Relaxed structures from a DFT study of interstitial He at the intrinsic stacking fault on (111) in Rh (Fm-3m)

They can include metastable forms and reference structures, such as a clean host or a free molecule. Learned potentials proposed many of the starting structures, and made any amorphous part.

A guest at one site (HeRh132), relaxed in r2SCAN:
133
Lattice="8.0634 -4.6554 0 0 9.3109 0 0 0 24.1441" pbc="T T T"
Rh 4.032 -2.328 0.002
Rh 6.72 -2.328 0.002
Rh 0 0 0.003
Rh 2.688 0 0.002
Rh 5.376 0 0.001
Rh 1.344 2.328 0.002
Rh 4.032 2.328 0.002
Rh 6.72 2.328 0.002
Rh 0 4.656 0.002
Rh 2.688 4.655 0.001
Rh 5.376 4.655 0.002
Rh 1.344 6.983 0.002
Rh 5.376 -3.104 2.192
Rh 1.344 -0.776 2.192
Rh 4.032 -0.776 2.192
Rh 6.72 -0.776 2.192
Rh 0 1.552 2.192
Rh 2.688 1.552 2.192
Rh 5.376 1.552 2.192
Rh 1.344 3.88 2.192
Rh 4.032 3.88 2.192
Rh 6.72 3.88 2.192
Rh 0 6.208 2.192
Rh 2.688 6.207 2.192
Rh 6.72 -3.88 4.383
Rh 2.688 -1.552 4.384
Rh 5.375 -1.552 4.381
Rh 1.344 0.776 4.383
Rh 4.032 0.777 4.381
Rh 6.721 0.776 4.381
Rh 0 3.104 4.384
Rh 2.689 3.103 4.381
Rh 5.376 3.104 4.384
Rh 1.343 5.431 4.381
Rh 4.032 5.432 4.381
Rh 0 7.759 4.383
Rh 4.036 -2.33 6.578
Rh 6.722 -2.328 6.576
Rh 0 0 6.578
Rh 2.687 -0.002 6.576
Rh 5.376 0 6.57
Rh 1.342 2.328 6.576
Rh 4.028 2.326 6.578
Rh 6.719 2.329 6.576
Rh 0 4.66 6.578
Rh 2.688 4.655 6.57
Rh 5.377 4.654 6.576
Rh 1.345 6.985 6.576
Rh 5.374 -3.102 8.759
Rh 1.345 -0.776 8.77
Rh 4.035 -0.774 8.76
Rh 6.717 -0.775 8.76
Rh 5.377 1.548 8.76
Rh 0 1.552 8.77
Rh 2.69 1.553 8.759
Rh 1.347 3.881 8.76
Rh 4.029 3.882 8.76
Rh 6.719 3.879 8.77
Rh 0 6.205 8.759
Rh 2.687 6.204 8.76
Rh 2.708 -1.563 10.931
Rh 0 3.126 10.931
Rh 5.356 3.092 10.931
Rh 6.717 -3.878 10.951
Rh 5.387 -1.554 10.953
Rh 1.347 0.777 10.951
Rh 4.024 0.767 10.953
Rh 6.716 0.787 10.953
Rh 2.677 3.101 10.953
Rh 1.348 5.442 10.953
Rh 4.04 5.423 10.953
Rh 0 7.756 10.951
He 0 0 13.088
Rh 5.368 -3.099 13.177
Rh 1.553 -0.896 13.185
Rh 4.073 -0.783 13.179
Rh 6.706 -0.737 13.179
Rh 5.349 1.52 13.179
Rh 2.696 1.557 13.177
Rh 0 1.793 13.185
Rh 6.511 3.759 13.185
Rh 1.358 3.919 13.179
Rh 3.991 3.872 13.179
Rh 0 6.198 13.177
Rh 2.715 6.175 13.179
Rh 6.719 -3.879 15.373
Rh 2.711 -1.565 15.411
Rh 5.386 -1.556 15.383
Rh 1.345 0.776 15.373
Rh 4.023 0.77 15.383
Rh 6.719 0.787 15.383
Rh 0 3.13 15.411
Rh 2.678 3.099 15.383
Rh 5.353 3.091 15.411
Rh 1.345 5.442 15.383
Rh 4.041 5.425 15.383
Rh 0 7.758 15.373
Rh 4.04 -2.333 17.578
Rh 6.722 -2.327 17.572
Rh 0 0 17.56
Rh 2.688 -0.003 17.572
Rh 5.376 0 17.568
Rh 1.342 2.329 17.572
Rh 4.024 2.323 17.578
Rh 6.718 2.33 17.572
Rh 0 4.665 17.578
Rh 2.688 4.655 17.568
Rh 5.376 4.653 17.572
Rh 1.346 6.985 17.572
Rh 5.379 -3.106 19.769
Rh 1.343 -0.775 19.765
Rh 4.031 -0.774 19.763
Rh 6.719 -0.778 19.763
Rh 2.685 1.55 19.769
Rh 0 1.55 19.765
Rh 5.378 1.552 19.763
Rh 1.345 3.878 19.763
Rh 4.033 3.881 19.763
Rh 6.721 3.88 19.765
Rh 0 6.211 19.769
Rh 2.686 6.207 19.763
Rh 6.721 -3.88 21.957
Rh 2.689 -1.552 21.955
Rh 5.376 -1.552 21.955
Rh 1.343 0.775 21.957
Rh 4.032 0.776 21.955
Rh 6.72 0.776 21.955
Rh 0 3.105 21.955
Rh 2.688 3.104 21.955
Rh 5.375 3.103 21.955
Rh 1.344 5.431 21.955
Rh 4.032 5.431 21.955
Rh 0 7.76 21.957

A guest at one site (HeRh132), relaxed in r2SCAN:
133
Lattice="8.0634 -4.6554 0 0 9.3109 0 0 0 24.1441" pbc="T T T"
Rh 6.719 -2.328 -0.002
Rh 0 0 -0.002
Rh 2.688 0 -0.002
Rh 5.375 -0.001 -0.002
Rh 1.344 2.327 -0.002
Rh 4.032 2.328 -0.002
Rh 6.72 2.327 -0.002
Rh 0 4.656 -0.002
Rh 2.688 4.656 -0.002
Rh 5.376 4.655 -0.002
Rh 1.344 6.983 -0.002
Rh 4.032 6.982 -0.002
Rh 5.376 -3.105 2.186
Rh 4.032 -0.778 2.186
Rh 6.719 -0.777 2.186
Rh 0.001 1.551 2.184
Rh 2.687 1.551 2.184
Rh 5.375 1.551 2.186
Rh 1.344 3.878 2.186
Rh 4.033 3.878 2.186
Rh 6.72 3.877 2.186
Rh 0 6.205 2.187
Rh 2.688 6.205 2.187
Rh 1.344 8.532 2.186
Rh 6.724 -3.88 4.37
Rh 5.374 -1.554 4.375
Rh 1.344 0.773 4.373
Rh 4.027 0.775 4.37
Rh 6.719 0.774 4.375
Rh -0.001 3.102 4.374
Rh 2.689 3.102 4.374
Rh 5.377 3.101 4.375
Rh 1.344 5.428 4.377
Rh 4.032 5.429 4.375
Rh 0 7.755 4.374
Rh 2.688 7.755 4.374
Rh 6.718 -2.334 6.562
Rh 2.688 -0.008 6.563
Rh 5.371 -0.002 6.563
Rh 8.062 -0.002 6.565
Rh 1.344 2.322 6.563
Rh 4.034 2.322 6.562
Rh 6.721 2.323 6.57
Rh 2.69 4.653 6.565
Rh 5.381 4.654 6.563
Rh 1.344 6.979 6.569
Rh 4.031 6.978 6.57
Rh 0 9.302 6.563
Rh 6.699 -0.773 8.724
Rh 0.003 1.535 8.744
Rh 2.685 1.535 8.744
Rh 1.344 3.875 8.744
Rh 4.053 3.883 8.724
Rh 4.026 -0.781 8.755
Rh 5.376 1.547 8.759
Rh 6.726 3.874 8.755
Rh 0.003 6.199 8.767
Rh 2.685 6.199 8.767
Rh 5.376 6.203 8.759
Rh 1.344 8.52 8.75
Rh 7.924 -1.534 10.831
Rh 2.827 3.122 10.831
Rh 1.344 0.725 10.934
Rh 2.693 -1.555 10.96
Rh 5.349 -1.553 10.951
Rh 4.032 0.766 10.963
Rh 6.72 0.782 10.961
Rh 5.403 3.102 10.951
Rh 8.059 3.1 10.96
Rh 1.344 5.422 10.97
Rh 4.032 5.438 10.961
Rh 6.719 5.421 10.963
He 1.344 2.829 12.002
Rh 8.022 -3.154 13.23
Rh 5.375 -3.093 13.178
Rh 1.344 -0.775 13.179
Rh 4.038 -0.779 13.185
Rh 6.723 -0.777 13.174
Rh 2.73 1.501 13.23
Rh 5.376 1.562 13.178
Rh 8.053 1.57 13.185
Rh 4.028 3.878 13.174
Rh 6.714 3.876 13.185
Rh 2.698 6.226 13.185
Rh 1.344 4.008 13.371
Rh 8.052 -1.558 15.407
Rh 2.691 -1.545 15.384
Rh 5.378 -1.549 15.379
Rh 1.344 0.779 15.384
Rh 4.041 0.774 15.396
Rh 6.72 0.778 15.376
Rh 2.7 3.097 15.407
Rh 5.374 3.106 15.379
Rh 8.061 3.111 15.384
Rh 4.032 5.433 15.376
Rh 6.71 5.429 15.396
Rh 1.344 5.46 15.423
Rh 4.032 -2.325 17.57
Rh 6.715 -2.327 17.577
Rh 0 0.002 17.574
Rh 2.689 0.002 17.574
Rh 5.376 0.003 17.571
Rh 8.061 0.005 17.579
Rh 1.344 2.329 17.579
Rh 4.037 2.329 17.577
Rh 6.72 2.33 17.57
Rh 2.691 4.661 17.579
Rh 5.376 4.658 17.571
Rh 1.344 6.996 17.582
Rh 5.374 -3.102 19.766
Rh 1.344 -0.766 19.773
Rh 4.033 -0.774 19.765
Rh 6.72 -0.775 19.765
Rh -0.001 1.555 19.766
Rh 2.689 1.555 19.766
Rh 5.378 1.554 19.766
Rh 1.344 3.883 19.768
Rh 4.031 3.881 19.765
Rh 6.719 3.881 19.765
Rh 0 6.211 19.765
Rh 2.688 6.211 19.765
Rh 6.719 -3.879 21.954
Rh 2.689 -1.55 21.955
Rh 5.375 -1.551 21.954
Rh 1.344 0.778 21.955
Rh 4.033 0.777 21.954
Rh 6.721 0.776 21.954
Rh 0 3.104 21.956
Rh 2.688 3.104 21.956
Rh 5.376 3.104 21.954
Rh 1.344 5.433 21.954
Rh 4.031 5.432 21.954
Rh -0.001 7.761 21.955

A guest at one site (HeRh132), relaxed in r2SCAN:
133
Lattice="8.0634 -4.6554 0 0 9.3109 0 0 0 24.1441" pbc="T T T"
Rh 4.032 -2.327 0.005
Rh 6.72 -2.328 0.005
Rh -0.001 0 0.006
Rh 2.688 0.001 0.01
Rh 5.377 0 0.006
Rh 1.345 2.328 0.01
Rh 4.032 2.328 0.01
Rh 6.72 2.328 0.005
Rh 0.001 4.655 0.005
Rh 2.688 4.657 0.006
Rh 5.376 4.655 0.005
Rh 1.344 6.983 0.005
Rh 5.376 -3.103 2.192
Rh 1.344 -0.776 2.194
Rh 4.032 -0.776 2.194
Rh 6.72 -0.776 2.193
Rh 0 1.552 2.194
Rh 2.688 1.552 2.194
Rh 5.376 1.552 2.194
Rh 1.344 3.88 2.194
Rh 4.032 3.88 2.194
Rh 6.719 3.879 2.193
Rh 0 6.207 2.192
Rh 2.688 6.208 2.193
Rh 6.72 -3.878 4.379
Rh 2.688 -1.553 4.38
Rh 5.375 -1.552 4.379
Rh 1.344 0.776 4.381
Rh 4.032 0.776 4.381
Rh 6.72 0.777 4.379
Rh 0 3.104 4.38
Rh 2.688 3.104 4.381
Rh 5.377 3.104 4.38
Rh 1.343 5.43 4.379
Rh 4.033 5.43 4.379
Rh 0.002 7.759 4.379
Rh 6.717 -2.326 6.57
Rh 2.688 -0.003 6.568
Rh 5.378 -0.001 6.57
Rh 8.061 0.001 6.57
Rh 1.342 2.329 6.568
Rh 4.035 2.329 6.568
Rh 6.722 2.329 6.57
Rh 2.688 4.658 6.57
Rh 5.379 4.657 6.57
Rh 8.061 4.654 6.57
Rh 1.344 6.98 6.57
Rh 4.032 6.98 6.57
Rh 8.057 -3.099 8.748
Rh 4.032 -0.784 8.748
Rh 2.688 1.552 8.741
Rh 5.383 1.557 8.748
Rh 1.337 3.884 8.748
Rh 4.04 3.884 8.748
Rh 1.345 8.526 8.748
Rh 5.376 -3.103 8.759
Rh 6.72 -0.776 8.766
Rh 6.72 3.88 8.766
Rh 0 6.207 8.759
Rh 2.688 6.207 8.766
Rh 1.294 0.747 10.881
Rh 4.083 0.747 10.881
Rh 2.688 3.162 10.881
Rh 5.377 -1.561 10.956
Rh 2.688 -1.545 10.957
Rh 6.729 0.78 10.956
Rh 0.006 3.1 10.957
Rh 5.37 3.1 10.957
Rh 8.062 3.094 10.956
Rh 1.337 5.438 10.956
Rh 4.04 5.438 10.956
Rh 6.711 5.435 10.956
Rh 2.688 1.552 12.836
Rh 5.376 -3.103 13.179
Rh 1.343 -0.774 13.171
Rh 4.033 -0.774 13.171
Rh 6.724 -0.778 13.177
Rh 0.001 1.55 13.171
Rh 5.375 1.55 13.171
Rh 1.346 3.88 13.171
Rh 4.03 3.88 13.171
Rh 6.716 3.878 13.177
Rh 0 6.207 13.179
Rh 2.688 6.212 13.177
He 2.688 1.552 14.543
Rh 5.393 -1.573 15.377
Rh 2.688 -1.539 15.373
Rh 6.747 0.772 15.377
Rh 0.011 3.098 15.373
Rh 5.365 3.098 15.373
Rh 8.047 3.082 15.377
Rh 6.693 5.428 15.377
Rh 1.334 5.457 15.377
Rh 4.042 5.457 15.377
Rh 1.215 0.701 15.486
Rh 4.161 0.701 15.486
Rh 2.688 3.253 15.486
Rh 4.032 -2.322 17.576
Rh 6.725 -2.33 17.576
Rh 2.688 0 17.597
Rh 5.399 -0.013 17.607
Rh 1.344 2.328 17.597
Rh 4.032 2.328 17.597
Rh 6.715 2.325 17.576
Rh 8.041 4.642 17.607
Rh 0.005 4.653 17.576
Rh 2.688 4.682 17.607
Rh 5.371 4.653 17.576
Rh 1.345 6.989 17.576
Rh 5.376 -3.103 19.771
Rh 8.06 -3.103 19.78
Rh 4.034 -0.779 19.78
Rh 6.722 -0.777 19.773
Rh 2.688 1.552 19.78
Rh 5.38 1.552 19.78
Rh 1.342 3.883 19.78
Rh 4.034 3.883 19.78
Rh 6.718 3.878 19.773
Rh 0 6.207 19.771
Rh 2.688 6.21 19.773
Rh 1.343 8.532 19.78
Rh 5.378 -1.553 21.962
Rh 2.688 -1.547 21.965
Rh 1.344 0.776 21.966
Rh 4.033 0.776 21.966
Rh 6.722 0.775 21.962
Rh 0.004 3.102 21.965
Rh 2.688 3.105 21.966
Rh 5.372 3.102 21.965
Rh 8.062 3.103 21.962
Rh 1.344 5.433 21.962
Rh 4.032 5.433 21.962
Rh 6.718 5.43 21.962

A guest at one site (HeRh132), relaxed in r2SCAN:
133
Lattice="8.0634 -4.6554 0 0 9.3109 0 0 0 24.1441" pbc="T T T"
Rh 4.031 -2.327 0.008
Rh 6.719 -2.328 0.008
Rh 2.687 0.001 0.01
Rh 5.376 0 0.008
Rh 1.344 2.328 0.01
Rh 4.031 2.328 0.01
Rh 6.719 2.327 0.008
Rh 0 4.656 0.008
Rh 2.687 4.657 0.008
Rh 5.374 4.656 0.008
Rh 8.062 4.655 0.008
Rh 1.343 6.984 0.008
Rh 5.375 -3.103 2.198
Rh 1.343 -0.776 2.199
Rh 4.032 -0.776 2.199
Rh 6.719 -0.776 2.198
Rh -0.001 1.552 2.199
Rh 2.687 1.552 2.199
Rh 5.375 1.552 2.199
Rh 1.344 3.88 2.199
Rh 4.031 3.88 2.199
Rh 6.719 3.88 2.198
Rh -0.001 6.207 2.198
Rh 2.687 6.208 2.198
Rh 6.719 -3.88 4.389
Rh 2.687 -1.551 4.39
Rh 5.376 -1.552 4.389
Rh 1.343 0.776 4.389
Rh 4.031 0.776 4.389
Rh 6.719 0.776 4.389
Rh 0 3.104 4.39
Rh 2.687 3.104 4.389
Rh 5.375 3.104 4.39
Rh 8.062 3.104 4.389
Rh 1.344 5.432 4.389
Rh 4.031 5.432 4.389
Rh 4.032 -2.328 6.582
Rh 6.719 -2.328 6.582
Rh 2.687 0 6.582
Rh 5.376 0 6.582
Rh 1.343 2.328 6.582
Rh 4.032 2.328 6.582
Rh 6.719 2.328 6.582
Rh 0 4.656 6.582
Rh 2.687 4.657 6.582
Rh 5.375 4.656 6.582
Rh 8.062 4.655 6.582
Rh 1.343 6.983 6.582
Rh 5.375 -3.103 8.77
Rh 1.344 -0.775 8.771
Rh 4.031 -0.775 8.771
Rh 6.718 -0.775 8.771
Rh 0.001 1.552 8.771
Rh 2.687 1.552 8.77
Rh 5.374 1.552 8.771
Rh 1.344 3.879 8.771
Rh 4.03 3.879 8.771
Rh 6.72 3.88 8.771
Rh 0 6.207 8.77
Rh 2.687 6.206 8.771
Rh 5.376 -1.552 10.956
Rh 8.062 -1.551 10.954
Rh 1.344 0.777 10.957
Rh 4.03 0.777 10.957
Rh 6.72 0.776 10.956
Rh 2.687 3.103 10.957
Rh 5.376 3.104 10.954
Rh 8.062 3.103 10.956
Rh 1.343 5.433 10.956
Rh 4.031 5.433 10.956
Rh 6.718 5.431 10.956
Rh 2.687 7.758 10.954
Rh 5.375 -3.103 13.162
Rh 8.054 -3.095 13.153
Rh 4.028 -0.787 13.153
Rh 6.719 -0.776 13.168
Rh 2.687 1.552 13.164
Rh 5.384 1.56 13.153
Rh 1.332 3.883 13.153
Rh 4.042 3.883 13.153
Rh 6.719 3.88 13.168
Rh -0.001 6.207 13.162
Rh 2.687 6.207 13.168
Rh 1.346 8.524 13.153
Rh 1.161 0.671 15.333
Rh 4.213 0.671 15.333
Rh 2.687 3.314 15.333
Rh 5.391 -1.583 15.369
Rh 8.061 -1.55 15.367
Rh 6.754 0.779 15.369
Rh 5.377 3.105 15.367
Rh 8.047 3.072 15.369
Rh 6.684 5.434 15.369
Rh 1.323 5.461 15.369
Rh 4.051 5.461 15.369
Rh 2.687 7.757 15.367
He 2.687 1.552 15.785
Rh 4.034 -2.321 17.571
Rh 6.723 -2.333 17.571
Rh 2.687 -0.03 17.608
Rh 5.389 -0.008 17.584
Rh 1.317 2.343 17.608
Rh 4.057 2.343 17.608
Rh 6.714 2.322 17.571
Rh 8.049 4.648 17.584
Rh 0.007 4.655 17.571
Rh 2.687 4.672 17.584
Rh 5.368 4.655 17.571
Rh 1.34 6.99 17.571
Rh 5.375 -3.103 19.769
Rh 8.06 -3.107 19.773
Rh 4.036 -0.777 19.773
Rh 6.722 -0.777 19.771
Rh 5.378 1.549 19.773
Rh 2.687 1.552 19.768
Rh 1.345 3.884 19.773
Rh 4.03 3.884 19.773
Rh 6.716 3.878 19.771
Rh -0.001 6.208 19.769
Rh 2.687 6.211 19.771
Rh 1.339 8.534 19.773
Rh 6.719 -3.878 21.96
Rh 2.687 -1.55 21.964
Rh 5.374 -1.552 21.96
Rh 1.344 0.776 21.965
Rh 4.031 0.776 21.965
Rh 6.718 0.777 21.96
Rh 0 3.103 21.964
Rh 2.687 3.104 21.965
Rh 5.374 3.103 21.964
Rh 1.343 5.431 21.96
Rh 4.032 5.431 21.96
Rh 0 7.759 21.96

A guest at one site (HeRh132), relaxed in r2SCAN:
133
Lattice="8.0634 -4.6554 0 0 9.3109 0 0 0 24.1441" pbc="T T T"
Rh 6.694 -2.335 0
Rh 5.376 0.004 0.004
Rh 8.033 0.022 -0.002
Rh 6.712 2.317 0.004
Rh 2.691 4.654 0.004
Rh 5.363 4.655 0.004
Rh 4.035 6.947 -0.002
Rh 1.325 6.965 0
He 1.93 1.115 0.897
Rh 8.019 -3.095 2.234
Rh 4.036 -0.782 2.209
Rh 6.722 -0.773 2.204
Rh 5.388 1.546 2.207
Rh 8.057 1.549 2.203
Rh 1.34 3.887 2.209
Rh 4.033 3.894 2.207
Rh 6.721 3.881 2.203
Rh 2.691 6.209 2.204
Rh 5.37 6.204 2.203
Rh 1.329 8.493 2.234
Rh 2.768 1.598 2.403
Rh 2.69 -1.551 4.405
Rh 5.379 -1.551 4.407
Rh 1.334 0.771 4.432
Rh 4.053 0.767 4.444
Rh 6.726 0.776 4.408
Rh 0.002 3.106 4.405
Rh 2.69 3.127 4.444
Rh 5.379 3.106 4.406
Rh 8.061 3.102 4.408
Rh 1.346 5.435 4.407
Rh 4.035 5.438 4.408
Rh 6.717 5.431 4.408
Rh 4.032 -2.328 6.603
Rh 6.719 -2.327 6.604
Rh 2.689 -0.002 6.613
Rh 5.381 -0.001 6.609
Rh 1.342 2.331 6.613
Rh 4.035 2.33 6.615
Rh 6.722 2.329 6.6
Rh 0 4.657 6.603
Rh 2.69 4.661 6.609
Rh 5.378 4.658 6.6
Rh 8.061 4.654 6.609
Rh 1.344 6.983 6.604
Rh 5.376 -3.104 8.792
Rh 1.343 -0.776 8.793
Rh 4.033 -0.776 8.794
Rh 6.723 -0.777 8.797
Rh -0.001 1.551 8.793
Rh 2.688 1.552 8.797
Rh 5.377 1.551 8.794
Rh 1.344 3.881 8.794
Rh 4.031 3.882 8.794
Rh 6.717 3.879 8.793
Rh 0 6.208 8.792
Rh 2.688 6.211 8.797
Rh 2.686 -1.551 10.979
Rh 5.375 -1.554 10.978
Rh 1.341 0.775 10.978
Rh 4.031 0.775 10.979
Rh 6.719 0.775 10.978
Rh -0.001 3.102 10.979
Rh 2.686 3.104 10.979
Rh 5.373 3.103 10.978
Rh 8.06 3.103 10.978
Rh 1.342 5.432 10.978
Rh 4.03 5.432 10.978
Rh 6.717 5.43 10.978
Rh 8.058 -3.106 13.182
Rh 4.027 -0.778 13.182
Rh 6.715 -0.778 13.182
Rh 2.683 1.549 13.182
Rh 5.371 1.549 13.181
Rh 8.059 1.55 13.183
Rh 1.34 3.877 13.182
Rh 4.027 3.878 13.181
Rh 6.715 3.877 13.183
Rh 2.684 6.205 13.182
Rh 5.371 6.204 13.183
Rh 1.339 8.532 13.182
Rh 5.369 -1.555 15.366
Rh 8.056 -1.555 15.366
Rh 1.337 0.772 15.366
Rh 4.024 0.773 15.364
Rh 6.714 0.773 15.366
Rh 2.681 3.099 15.364
Rh 5.37 3.101 15.367
Rh 8.058 3.101 15.367
Rh 1.337 5.427 15.366
Rh 4.026 5.428 15.366
Rh 6.714 5.428 15.367
Rh 2.681 7.755 15.366
Rh 5.364 0 17.549
Rh 2.682 4.646 17.549
Rh 6.712 -2.332 17.555
Rh 2.68 -0.005 17.552
Rh 8.055 -0.004 17.553
Rh 1.336 2.323 17.552
Rh 4.024 2.324 17.552
Rh 6.713 2.324 17.554
Rh 5.369 4.652 17.554
Rh 8.056 4.652 17.558
Rh 1.336 6.979 17.555
Rh 4.024 6.978 17.553
Rh 8.052 -3.107 19.745
Rh 4.026 -0.783 19.74
Rh 6.709 -0.777 19.744
Rh 2.681 1.548 19.743
Rh 5.369 1.547 19.746
Rh 8.054 1.549 19.749
Rh 1.335 3.878 19.74
Rh 4.025 3.877 19.746
Rh 2.681 6.199 19.744
Rh 5.368 6.201 19.749
Rh 1.335 8.527 19.745
Rh 6.71 3.874 19.751
Rh 5.364 -1.555 21.939
Rh 8.035 -1.544 21.911
Rh 1.333 0.77 21.927
Rh 4.028 0.779 21.927
Rh 6.707 0.776 21.939
Rh 2.688 3.099 21.927
Rh 5.367 3.099 21.945
Rh 8.054 3.099 21.945
Rh 1.335 5.424 21.939
Rh 4.026 5.421 21.939
Rh 6.711 5.426 21.945
Rh 2.68 7.73 21.911
Rh 2.757 -0.157 24.032
Rh 1.243 2.467 24.032
Rh 4.034 2.329 24.141
Rh 8.018 4.629 24.128

A guest at one site (HeRh132), relaxed in r2SCAN:
133
Lattice="8.0634 -4.6554 0 0 9.3109 0 0 0 24.1441" pbc="T T T"
Rh 4.032 -2.322 0.011
Rh 6.724 -2.33 0.011
Rh 2.688 0.001 0.027
Rh 5.399 -0.013 0.04
Rh 1.345 2.328 0.027
Rh 4.031 2.328 0.027
Rh 6.715 2.326 0.011
Rh 8.041 4.643 0.04
Rh 0.005 4.653 0.011
Rh 2.688 4.682 0.04
Rh 5.371 4.653 0.011
Rh 1.344 6.989 0.011
Rh 5.376 -3.103 2.203
Rh 8.061 -3.103 2.21
Rh 4.034 -0.778 2.21
Rh 6.723 -0.777 2.207
Rh 2.688 1.552 2.209
Rh 5.379 1.552 2.21
Rh 1.343 3.883 2.21
Rh 4.033 3.883 2.21
Rh 6.716 3.878 2.207
Rh 0 6.208 2.203
Rh 2.688 6.212 2.207
Rh 1.342 8.533 2.21
Rh 6.719 -3.879 4.395
Rh 5.376 -1.552 4.395
Rh 2.688 -1.546 4.397
Rh 1.344 0.776 4.398
Rh 4.032 0.776 4.398
Rh 6.72 0.776 4.395
Rh 0.004 3.102 4.397
Rh 2.688 3.105 4.398
Rh 5.372 3.102 4.397
Rh 1.344 5.433 4.395
Rh 4.032 5.433 4.395
Rh 0 7.759 4.395
Rh 8.062 -4.656 6.588
Rh 4.032 -2.327 6.587
Rh 6.72 -2.328 6.587
Rh 2.688 0.001 6.589
Rh 5.377 0 6.588
Rh 1.345 2.328 6.589
Rh 4.031 2.328 6.589
Rh 6.719 2.328 6.587
Rh 0.001 4.656 6.587
Rh 2.688 4.658 6.588
Rh 5.375 4.656 6.587
Rh 1.344 6.984 6.587
Rh 5.376 -3.103 8.773
Rh 1.344 -0.775 8.774
Rh 4.032 -0.775 8.774
Rh 6.72 -0.776 8.774
Rh 0 1.552 8.774
Rh 2.688 1.552 8.775
Rh 5.376 1.552 8.774
Rh 1.344 3.88 8.774
Rh 4.032 3.88 8.774
Rh 6.719 3.88 8.774
Rh 0 6.208 8.773
Rh 2.688 6.209 8.774
Rh 6.719 -3.877 10.957
Rh 2.688 -1.552 10.955
Rh 5.375 -1.553 10.957
Rh 1.343 0.776 10.957
Rh 4.033 0.776 10.957
Rh 6.721 0.778 10.957
Rh 0 3.104 10.955
Rh 2.688 3.105 10.957
Rh 5.376 3.104 10.955
Rh 1.342 5.432 10.957
Rh 4.034 5.432 10.957
Rh 0.001 7.758 10.957
Rh 5.376 -3.103 13.164
Rh 8.061 -3.1 13.16
Rh 4.031 -0.779 13.16
Rh 6.714 -0.772 13.156
Rh 2.688 1.552 13.155
Rh 5.378 1.555 13.16
Rh 1.34 3.881 13.16
Rh 4.035 3.881 13.16
Rh 6.725 3.883 13.156
Rh 0 6.208 13.164
Rh 2.688 6.202 13.156
Rh 1.345 8.532 13.16
Rh 8.057 -1.547 15.338
Rh 1.339 0.773 15.331
Rh 4.037 0.773 15.331
Rh 2.688 3.11 15.331
Rh 5.383 3.108 15.338
Rh 2.688 7.752 15.338
Rh 6.718 -3.88 15.35
Rh 5.377 -1.552 15.35
Rh 6.721 0.776 15.35
Rh 8.062 3.103 15.35
Rh 1.344 5.434 15.35
Rh 4.032 5.434 15.35
Rh 6.716 -2.328 17.541
Rh -0.001 0 17.545
Rh 2.688 -0.028 17.484
Rh 5.376 0 17.545
Rh 8.062 0.004 17.541
Rh 1.319 2.343 17.484
Rh 4.057 2.343 17.484
Rh 6.723 2.328 17.541
Rh 2.688 4.657 17.545
Rh 5.377 4.66 17.541
Rh 1.342 6.981 17.541
Rh 4.034 6.981 17.541
Rh 2.688 1.552 19.481
Rh 5.376 -3.103 19.746
Rh 8.057 -3.101 19.742
Rh 4.033 -0.782 19.742
Rh 6.721 -0.776 19.746
Rh 5.382 1.554 19.742
Rh 1.339 3.885 19.742
Rh 4.037 3.885 19.742
Rh 6.718 3.879 19.746
Rh 0 6.208 19.746
Rh 2.688 6.21 19.746
Rh 1.343 8.529 19.742
He 2.688 1.552 21.218
Rh 2.688 -1.544 21.948
Rh 0.007 3.1 21.948
Rh 5.369 3.1 21.948
Rh 5.394 -1.576 21.951
Rh 1.2 0.693 22.05
Rh 4.176 0.693 22.05
Rh 6.75 0.773 21.951
Rh 8.046 3.079 21.951
Rh 2.688 3.271 22.05
Rh 6.689 5.429 21.951
Rh 1.331 5.46 21.951
Rh 4.044 5.46 21.951
